Relaxed surfaces of KHg2 (Imma)

Miller indices refer to the conventional cell with roughly a = 5.2 Å, b = 8.1 Å, c = 8.8 Å. A slab's termination, or an adsorbate's site, needn't be the most stable one. Unless it was free, the lattice is the bulk crystal's, which may come from another functional.

A (011) slab (12 Hg and 6 K atoms), relaxed in r2SCAN:
18
Lattice="5.2687 0 0 2.6343 6.0319 0 0 0 31.1147" pbc="T T F"
K 2.634 3.585 7.699
Hg 5.269 5.945 7.989
Hg 5.269 1.119 8.856
Hg 5.269 3.859 10.255
Hg 2.634 5.105 11.246
K 2.634 1.555 11.364
Hg 5.269 0.793 13.84
K 5.269 4.348 13.771
Hg 2.634 1.953 14.907
Hg 2.634 4.776 16.208
K 5.269 2.381 17.344
Hg 5.269 5.937 17.275
K 2.634 5.175 19.75
Hg 2.634 1.624 19.869
Hg 5.269 2.87 20.86
Hg 5.269 5.611 22.259
Hg 5.269 0.784 23.125
K 2.634 3.144 23.416

A (011) slab (12 Hg and 6 K atoms), relaxed in r2SCAN:
18
Lattice="5.2687 0 0 2.6343 6.0319 0 0 0 32.2288" pbc="T T F"
K 2.634 5.671 8.382
Hg 2.634 1.909 8.713
Hg 5.269 3.203 9.496
Hg 5.269 6 11.197
K 2.634 3.676 11.681
Hg 5.269 1.281 12.169
Hg 5.269 4.092 13.806
Hg 2.634 5.27 14.787
K 2.634 1.629 14.856
Hg 5.269 0.762 17.442
K 5.269 4.403 17.372
Hg 2.634 1.94 18.423
Hg 2.634 4.751 20.06
K 5.269 2.356 20.548
Hg 2.634 0.032 21.031
Hg 2.634 2.829 22.733
Hg 5.269 4.122 23.516
K 5.269 0.361 23.847

A (121) slab (20 Hg and 10 K atoms), relaxed in r2SCAN:
30
Lattice="6.5821 0 0 -2.5238 9.6163 0 0 0 29.2399" pbc="T T F"
K 4.748 2.245 8.3
K 0.228 7.122 8.299
Hg 3.616 5.65 8.53
Hg 1.595 0.771 8.621
Hg 1.481 3.712 9.314
Hg 3.444 8.505 9.518
Hg -1.113 4.83 10.841
Hg 1.004 9.56 11.072
K 0.211 1.622 11.73
Hg -1.294 7.731 11.843
K 1.969 6.074 11.852
Hg 3.48 2.832 11.964
Hg 2.932 8.716 13.71
Hg 1.824 3.514 14.433
K 5.002 5.415 14.497
K 2.251 0.075 14.743
Hg 5.429 1.976 14.806
Hg 1.797 6.39 15.53
Hg 3.773 2.658 17.276
Hg -0.559 7.375 17.397
K 2.76 9.033 17.388
K 0.461 3.868 17.51
Hg 3.725 5.546 18.168
Hg 1.784 0.66 18.399
Hg 1.285 6.602 19.722
Hg 5.772 1.778 19.926
Hg -0.924 4.719 20.618
Hg 1.114 9.456 20.71
K 2.505 3.246 20.94
K -2.081 7.984 20.941

A (112) slab (20 Hg and 10 K atoms), relaxed in r2SCAN:
30
Lattice="6.5821 0 0 -2.7798 9.1861 0 0 0 29.8749" pbc="T T F"
Hg 5.543 2.793 8.069
K 1.226 8.755 8.066
Hg 1.088 4.931 8.269
Hg 0.789 0.452 8.912
K 4.324 6.075 9.104
Hg 2.794 2.705 9.465
Hg 0.942 6.527 10.879
Hg 3.077 8.623 11.349
K -0.496 3.162 11.442
Hg 2.789 4.323 12.114
K 2.591 0.559 12.286
Hg -1.624 6.441 12.606
Hg 5.829 0.902 14.062
K 1.632 6.769 14.445
Hg 1.408 3.04 14.589
Hg -1.664 7.939 15.286
K 4.694 4.211 15.43
Hg 3.277 0.892 15.813
Hg 1.368 4.539 17.269
K -0.067 1.235 17.589
Hg 3.537 6.657 17.76
K 0.24 7.817 18.433
Hg 3.249 2.357 18.525
Hg -1.198 4.453 18.996
Hg 3.532 8.275 20.41
K 2.003 4.905 20.77
Hg 1.735 1.341 20.963
Hg -1.344 6.049 21.606
K 5.1 2.225 21.809
Hg 0.783 8.187 21.806

A (103) slab (20 Hg and 10 K atoms), relaxed in r2SCAN:
30
Lattice="8.022 0 0 -4.011 9.0969 0 0 0 26.7496" pbc="T T F"
K 6.017 2.853 7.661
Hg 0.481 8.623 8.007
Hg 3.53 8.623 8.007
Hg 0.439 5.534 8.101
Hg 3.572 5.534 8.101
K 2.006 2.204 8.557
K -2.006 7.203 10.293
Hg -0.45 3.923 10.661
Hg 4.461 3.923 10.661
Hg 4.452 0.86 10.767
Hg 7.581 0.86 10.767
K 2.006 6.669 11.224
K 2.006 2.565 12.953
Hg -0.472 5.295 13.399
Hg 4.483 5.295 13.399
Hg -3.539 8.379 13.351
Hg -0.472 8.379 13.351
K 6.017 2.012 13.797
K 2.006 7.005 15.526
Hg 0.441 3.717 15.983
Hg 3.57 3.717 15.983
Hg 0.45 0.654 16.088
Hg 3.561 0.654 16.088
K -2.006 6.471 16.456
K 6.017 2.373 18.193
Hg 0.439 8.14 18.648
Hg 3.572 8.14 18.648
Hg 0.481 5.051 18.743
Hg 3.53 5.051 18.743
K 2.006 1.724 19.089
